Relaxed surfaces of Bi4Ti3O12 (I-43d)

Miller indices refer to the conventional cell with roughly a = 10.8 Å. A slab's termination, or an adsorbate's site, needn't be the most stable one. Unless it was free, the lattice is the bulk crystal's, which may come from another functional.

A (110) slab (16 Bi, 48 O and 12 Ti atoms), relaxed in r2SCAN with the first 40 atoms held:
76
Lattice="9.3458 0 0 -3.1153 8.8113 0 0 0 31.3279" pbc="T T F"
Bi 5.671 3.785 11.849
Bi 4.114 8.19 11.849
O 6.783 5.564 12.291
O 3.265 0.088 12.532
Ti 2.336 4.956 12.802
O 4.101 4.616 13.048
O 2.11 6.747 12.974
Bi 0.998 1.412 13.218
O 6.381 8.258 13.339
O 6.381 0.466 13.491
Ti -2.336 6.608 13.756
O 1.428 3.968 14.022
O -0.572 6.565 14.174
Bi 0.998 8.02 14.294
O -0.572 2.035 14.538
O 6.101 3.202 14.464
Ti 7.009 1.652 14.71
O 2.11 0.905 14.981
O 6.101 6.047 15.222
Bi 0.12 4.406 15.664
Bi 4.793 4.406 15.664
O 1.428 6.047 16.106
O 6.783 0.905 16.347
Ti 2.336 1.652 16.618
O 4.101 2.035 16.789
O 1.428 3.202 16.864
Bi 5.671 8.02 17.034
O 4.101 6.565 17.154
O 6.101 3.968 17.306
Ti 2.336 6.608 17.572
O 1.708 0.466 17.837
O 1.708 8.258 17.989
Bi 5.671 1.412 18.109
O -0.572 4.616 18.279
O 6.783 6.747 18.354
Ti 7.009 4.956 18.525
O 7.938 0.088 18.796
O 2.11 5.564 19.037
Bi 0.998 3.785 19.479
Bi -0.559 8.19 19.479
O 4.277 6.224 7.605
Bi 3.377 8.379 8.396
O 7.483 1.374 8.48
O 7.17 6.029 8.884
Ti 5.333 6.032 8.972
O 0.781 2.447 9.413
Bi 2.571 3.568 9.418
O 4.877 7.68 9.695
Ti 8.428 2.138 9.855
O -0.193 7.93 9.867
O 4.715 4.748 10.165
O 7.679 3.717 10.377
O 3.549 2.082 10.465
Bi -0.915 5.805 10.466
O 2.507 8.767 10.456
Ti 3.794 0.291 10.808
O 1.793 4.529 11.115
O 8.309 1.172 11.411
O 3.636 1.172 19.916
O 6.466 4.529 20.213
Ti 8.467 0.291 20.52
O 8.222 2.082 20.863
Bi 3.758 5.805 20.862
O -2.166 8.767 20.872
O 3.006 3.717 20.951
O 0.042 4.748 21.163
Ti 3.756 2.138 21.473
O 4.48 7.93 21.461
O 0.204 7.68 21.633
O 5.454 2.447 21.915
Bi 7.244 3.568 21.91
Ti 0.66 6.032 22.356
O 2.497 6.029 22.444
O 2.81 1.374 22.847
Bi -1.296 8.379 22.932
O -0.396 6.224 23.723

A (321) slab (32 Bi, 96 O and 24 Ti atoms), relaxed in r2SCAN with the first 71 atoms held:
152
Lattice="9.3458 0 0 -3.1153 23.3126 0 0 0 28.285" pbc="T T F"
O 3.265 19.04 11.691
O 4.823 14.43 11.842
O 1.428 23.194 11.829
O 1.428 8.414 11.881
Bi 0.998 20.516 11.907
O 6.101 9.283 12.048
O 6.783 6.074 12.145
O 6.783 12.252 12.129
Ti 2.336 6.869 12.156
O 4.101 7.287 12.193
O -0.13 2.238 12.282
O 6.381 19.711 12.474
O 6.101 22.615 12.498
O 0.552 15.81 12.555
Bi -0.559 13.984 12.72
O 0.15 18.698 12.664
O -0.572 10.214 12.756
O 5.225 17.152 12.813
Ti 7.009 10.616 12.877
O -0.572 21.537 12.95
O 4.543 2.528 13.118
Bi 3.235 0.833 13.238
Bi 7.908 0.833 13.238
O 2.11 11.357 13.161
Ti 5.452 15.403 13.238
Ti -2.336 21.231 13.238
Bi -0.559 4.697 13.349
Bi 5.671 7.13 13.644
O 7.216 15.162 13.581
Ti 0.779 17.276 13.598
Bi 4.114 18.786 13.644
O 1.708 6.147 13.696
O 2.11 20.614 13.738
O 7.216 3.361 13.938
O 2.543 17.372 14.007
O 4.823 5.233 14.174
Bi 0.998 9.821 14.162
Ti 5.452 3.539 14.319
O 6.381 10.714 14.575
O 7.938 6.104 14.726
O 4.543 14.868 14.713
O 4.543 0.088 14.765
Bi 4.114 12.19 14.791
O 9.216 0.957 14.933
O 0.552 3.926 15.013
O -2.563 21.061 15.029
Ti 2.336 21.856 15.04
O 4.101 22.274 15.077
O -0.13 17.225 15.167
O 3.667 7.484 15.439
O 0.15 11.385 15.358
O -0.13 14.289 15.382
O 3.265 10.372 15.548
O 2.543 1.888 15.64
Bi 2.556 5.658 15.604
O -1.006 8.826 15.698
Ti 0.779 2.29 15.761
O 2.543 13.211 15.834
O 5.225 3.032 16.046
O 4.543 17.515 16.003
Ti -0.779 7.077 16.122
Ti 0.779 12.905 16.122
Bi -1.438 15.819 16.122
Bi 3.235 15.819 16.122
Bi -0.559 19.683 16.233
O 0.985 6.836 16.466
Ti 3.894 8.95 16.482
Bi 7.229 10.461 16.528
Bi 5.671 22.117 16.528
O 5.225 12.288 16.622
O 1.708 21.134 16.581
O -2.101 18.838 7.358
Bi 2.223 21.261 7.566
O 0.418 20.364 7.723
O -1.901 14.557 8.013
Bi 6.249 17.241 8.084
O -2.31 21.562 8.318
Ti -1.274 20.149 8.378
O 1.726 22.725 8.903
O 3.266 20.123 8.963
Bi 0.819 5.448 9.071
Ti -0.911 15.144 9.262
O 0.944 15.176 9.295
O -1.505 16.893 9.377
O 3.16 17.161 9.435
O 5.948 4.983 9.697
O 5.985 7.872 9.716
O 0.082 3.704 9.753
O 5.643 18.419 9.821
O 0.641 0.684 9.929
O -0.672 6.636 9.861
Ti 3.792 18.712 9.987
O 5.253 2.153 10.103
O -1.128 19.754 10.195
Bi 5.903 22.195 10.153
Ti 5.449 0.365 10.316
Ti 6.828 6.309 10.313
O 1.328 10.731 10.325
O 7.196 0.006 10.528
Bi 5.774 13.152 10.527
Ti 0.778 2.285 10.719
O 2.104 5.831 10.692
Bi 4.557 8.953 10.681
Bi -0.056 9.298 10.752
O -1.574 14.327 10.829
Bi 2.25 15.61 10.799
O 4.199 11.501 10.935
O 2.516 2.654 11.041
Bi 4.396 3.695 11.09
O 1.93 13.459 11.271
Ti 2.421 11.782 11.412
Bi -1.979 18.203 11.366
O -2.161 18.257 16.622
O 5.655 9.144 16.777
O 4.902 20.182 17.102
Ti 5.504 18.51 17.22
Bi 3.902 1.367 17.365
O 0.08 2.664 17.432
O 7.782 6.491 17.512
O -1.536 21.007 17.533
Bi 6.738 3.817 17.644
O 0.099 15.809 17.632
O 3.174 5.885 17.718
O 4.371 15.068 17.831
O 3.775 22.718 17.826
O 0.448 12.947 17.885
O 7.211 14.346 17.926
O 2.95 8.7 18.015
Ti 5.51 13.53 17.999
O 0.284 18.828 18.022
O 1.841 0.669 18.232
O 3.15 3.081 18.516
O 2.614 17.05 18.489
O 6.081 2.064 18.62
Bi 1.788 7.122 18.736
Ti 0.777 17.234 18.678
Bi 2.501 21.241 18.715
O 0.906 22.554 18.734
O 5.386 17.705 18.882
Ti -0.931 22.185 18.883
O 5.534 4.813 18.998
Ti 3.734 4.738 19.065
Bi -0.456 14.366 19.208
Ti 6.973 0.531 19.309
Bi 0.902 2.18 19.315
O 5.359 13.01 19.56
Bi 4.167 16.268 19.594
O 8.674 0.905 19.719
O 0.228 16.452 20.148
O 2.733 5.669 20.215
O -1.488 21.91 20.4
O 3.105 22.696 20.375

A (332) slab (40 Bi, 120 O and 30 Ti atoms), relaxed in r2SCAN with the first 84 atoms held:
190
Lattice="15.2617 0 0 0 17.8959 0 0 0 28.2356" pbc="T T F"
Ti 4.769 6.101 11.737
O 14.136 7.599 11.682
Ti 10.492 15.049 11.737
O 1.125 16.547 11.682
O 9.804 1.57 11.9
O 5.458 10.517 11.9
Bi 0 1.106 11.952
Bi 0 10.053 11.952
O 6.948 2.072 12.219
Bi 1.37 4.818 12.187
O 8.314 11.02 12.219
Bi 13.892 13.766 12.187
Ti 8.585 2.847 12.313
Ti 6.677 11.795 12.313
O 12.936 5.175 12.844
O 2.325 14.123 12.844
Bi 11.446 0.647 12.925
Bi 3.815 9.595 12.925
O 14.819 2.949 12.953
O 0.442 11.897 12.953
O 9.121 7.993 13.195
O 6.141 16.94 13.195
O 1.642 0.902 13.315
Bi 12.816 7.258 13.338
O 13.619 9.85 13.315
Bi 2.446 16.206 13.338
O 14.062 0.148 13.449
O 1.2 9.096 13.449
O 4.499 1.468 13.5
O 2.69 3.758 13.503
O 5.015 6.073 13.534
O 10.763 10.416 13.5
O 12.572 12.706 13.503
O 10.246 15.021 13.534
O 11.889 2.593 13.709
O 3.373 11.541 13.709
Ti 13.354 3.661 13.751
Ti 1.908 12.608 13.751
Ti 2.862 2.034 14.038
O 8.756 3.532 13.983
Ti 12.4 10.982 14.038
O 6.505 12.48 13.983
O 2.173 6.45 14.201
O 13.089 15.398 14.201
Bi 7.631 5.986 14.252
Bi 7.631 14.934 14.252
Bi 6.261 0.751 14.488
O 14.579 6.953 14.52
Bi 9.001 9.699 14.488
O 0.683 15.901 14.52
Ti 0.954 7.728 14.613
Ti 14.308 16.676 14.613
O 9.956 1.108 15.145
O 5.305 10.056 15.145
Bi 3.815 5.528 15.225
Bi 11.446 14.475 15.225
O 7.188 7.83 15.254
O 8.073 16.778 15.254
O 13.772 3.925 15.495
O 1.49 12.873 15.495
Bi 10.076 3.191 15.638
O 9.273 5.783 15.616
Bi 5.185 12.139 15.638
O 5.989 14.731 15.616
O 6.431 5.029 15.749
O 8.831 13.977 15.749
O 2.615 2.006 15.835
O 12.129 6.349 15.8
O 10.321 8.639 15.804
O 12.646 10.954 15.835
O 3.132 15.297 15.8
O 4.941 17.587 15.804
O 4.258 7.474 16.01
O 11.004 16.421 16.01
Ti 5.723 8.541 16.051
Ti 9.539 17.489 16.051
Ti 10.492 6.914 16.339
O 1.125 8.412 16.284
Ti 4.769 15.862 16.339
O 14.136 17.36 16.284
O 5.458 2.383 16.502
O 9.804 11.331 16.502
Bi 0 1.919 16.553
Bi 0 10.867 16.553
Bi 0.192 0.6 7.399
Bi 15.07 9.548 7.399
O 1.194 2.209 8.095
O 14.068 11.157 8.095
O 2.678 4.841 8.323
O 12.584 13.789 8.323
O 13.656 0.756 8.423
O 1.606 9.704 8.423
O 14.252 8.242 8.759
O 1.01 17.19 8.759
O 10.644 0.432 8.987
O 4.617 9.38 8.987
Ti 2.417 3.158 9.082
Ti 12.845 12.106 9.082
O 11.786 3.109 9.171
Bi 2.459 6.653 9.185
O 3.476 12.057 9.171
Bi 12.803 15.601 9.185
O 4.011 2.451 9.265
O 11.25 11.399 9.265
Ti 12.191 1.425 9.354
Ti 3.07 10.373 9.354
Bi 7.59 5.247 9.721
Bi 7.672 14.195 9.721
O 13.008 5.646 9.796
O 2.253 14.594 9.796
O 0.621 6.138 9.934
O 14.64 15.086 9.934
Ti 14.222 6.932 10.008
Ti 1.039 15.88 10.008
Bi 9.019 0.264 10.226
Bi 6.243 9.212 10.226
O 7.911 7.146 10.495
O 7.351 16.094 10.495
O 5.257 0.316 10.724
O 10.005 9.264 10.724
O 1.778 3.253 10.795
O 13.484 12.201 10.795
Bi 11.673 4.556 10.936
O 5.887 4.926 10.855
Bi 3.589 13.504 10.936
O 9.374 13.874 10.855
O 8.776 4.13 10.972
O 6.486 13.078 10.972
O 12.568 1.174 11.124
O 3.052 5.862 11.119
O 2.694 10.122 11.124
O 12.209 14.81 11.119
O 10.708 6.46 11.249
O 5.14 7.784 11.213
O 4.554 15.408 11.249
O 10.122 16.732 11.213
Bi 4.901 2.262 11.334
Bi 10.361 11.21 11.334
Ti 9.471 7.72 11.454
Ti 5.791 16.668 11.454
O 8.264 2.653 16.589
O 6.998 11.601 16.589
O 2.216 5.847 16.813
O 13.046 14.795 16.813
Bi 14.03 5.651 16.856
Bi 1.231 14.599 16.856
Ti 6.696 3.604 16.96
Ti 8.565 12.552 16.96
Bi 3.743 1.623 17.641
O 0.354 3.808 17.559
Bi 11.519 10.571 17.641
O 14.907 12.756 17.559
O 9.113 0.151 17.711
O 6.149 9.098 17.711
O 13.576 1.73 17.794
O 10.617 2.753 17.804
O 1.686 10.678 17.794
O 4.645 11.7 17.804
O 1.409 1.224 18.068
Ti 1.914 4.633 18.132
O 10.492 6.952 18.15
O 13.853 10.172 18.068
Ti 13.347 13.581 18.132
O 4.77 15.9 18.15
O 3.402 3.565 18.226
O 13.362 7.318 18.214
Bi 2.145 7.785 18.237
O 11.859 12.513 18.226
O 1.899 16.266 18.214
Bi 13.117 16.733 18.237
O 12.77 4.76 18.352
O 2.491 13.708 18.352
Ti 12.371 2.898 18.607
Ti 2.891 11.846 18.607
Bi 8.855 2.017 18.695
O 7.026 3.559 18.672
Bi 6.407 10.965 18.695
O 8.235 12.507 18.672
Ti 14.044 8.729 19.197
Ti 1.217 17.677 19.197
O 1.733 5.919 19.339
O 13.529 14.867 19.339
O 0.511 8.379 19.402
O 14.751 17.327 19.402
Bi 11.931 6.534 19.613
Bi 3.331 15.482 19.613
O 12.006 2.547 20.18
O 3.256 11.495 20.18
O 12.738 8.481 20.405
O 2.524 17.429 20.405

A (211) slab (24 Bi, 72 O and 18 Ti atoms), relaxed in r2SCAN with the first 46 atoms held:
114
Lattice="9.3458 0 0 0 15.2617 0 0 0 27.9842" pbc="T T F"
Bi 8.787 10.076 11.586
Bi 4.114 12.816 11.586
Bi 7.229 0 11.756
Bi 2.556 7.631 11.756
O 4.823 9.121 11.823
O 0.15 13.772 11.823
O 2.985 2.173 11.939
O 7.658 5.458 11.939
Bi 1.678 3.815 12.377
Bi 6.351 3.815 12.377
O 7.938 8.314 12.465
O 3.265 14.579 12.465
O 5.658 1.2 12.587
O 0.985 6.431 12.587
O 1.708 9.273 12.843
O 6.381 13.619 12.843
Ti 3.894 0.954 12.927
Ti 8.567 6.677 12.927
O 6.783 10.763 13.282
O 2.11 12.129 13.282
O 8.34 0.442 13.535
O 3.667 7.188 13.535
Bi 5.671 9.001 13.789
Bi 0.998 13.892 13.789
O 7.658 3.373 14.018
O 2.985 4.258 14.018
Ti 2.336 10.492 14.029
Ti 7.009 12.4 14.029
O 4.101 10.321 14.412
O 8.774 12.572 14.412
O 0.985 2.325 14.537
O 5.658 5.305 14.537
Ti 8.567 1.908 14.58
Ti 3.894 5.723 14.58
O 3.667 1.125 14.719
O 8.34 6.505 14.719
O 1.428 10.246 15.579
O 6.101 12.646 15.579
Bi 2.556 2.446 15.991
Bi 7.229 5.185 15.991
Bi 5.671 0 16.161
O 7.938 1.49 16.229
O 3.265 6.141 16.229
Bi 0.998 7.631 16.161
O 6.101 9.804 16.345
O 1.428 13.089 16.345
Bi 8.509 0.133 7.362
Bi 3.836 7.498 7.362
O 8.953 10.174 7.522
O 4.28 12.719 7.522
O 2.257 8.762 7.782
O 6.93 14.13 7.782
O 4.103 0.325 8.011
O 8.776 7.305 8.011
O 7.782 1.746 8.319
O 3.109 5.885 8.319
Ti 0.415 8.686 8.301
Bi 7.478 11.358 8.3
Bi 2.805 11.535 8.3
Ti 5.088 14.206 8.301
O 5.038 8.105 8.978
O 0.365 14.788 8.978
O 3.78 3.034 9.117
O 8.453 4.597 9.117
Ti 8.57 2.861 9.57
Ti 3.897 4.77 9.57
O 4.243 10.807 9.593
O 8.916 12.086 9.593
Bi 2.807 1.353 9.732
O 0.973 2.436 9.723
O 5.645 5.195 9.723
Bi 7.48 6.278 9.732
O 7.051 10.082 10.011
O 2.379 12.811 10.011
O 0.428 8.913 10.113
O 5.101 13.979 10.113
Ti 5.292 9.453 10.157
Ti 0.62 13.44 10.157
O 7.716 2.596 11.131
O 3.043 5.035 11.131
Bi 4.672 11.396 16.709
Bi 9.345 11.497 16.709
O 8.733 8.948 16.783
O 4.06 13.944 16.783
O 1.79 0.658 16.938
O 6.463 6.973 16.938
O 0.513 3.258 16.973
O 5.186 4.373 16.973
O 4.643 1.52 17.26
O 9.316 6.11 17.26
Ti 7.056 8.63 17.378
Ti 2.383 14.263 17.378
O 1.927 8.108 18.027
O 6.6 14.784 18.027
Ti 5.376 2.99 18.203
Ti 0.704 4.641 18.203
Bi 8.882 1.884 18.323
Bi 4.209 5.747 18.323
O 1.389 11.056 18.27
O 6.062 11.837 18.27
O 7.122 2.917 18.377
O 2.449 4.714 18.377
O 4.148 10.07 18.655
O 8.821 12.822 18.655
Ti 2.376 9.613 18.945
Ti 7.049 13.279 18.945
O 6.922 9.195 19.122
O 2.249 13.697 19.122
O 0.042 3.689 19.533
O 4.715 3.942 19.533
Bi 5.733 10.629 20.038
Bi 1.06 12.263 20.038
O 2.035 10.082 20.59
O 6.707 12.81 20.59
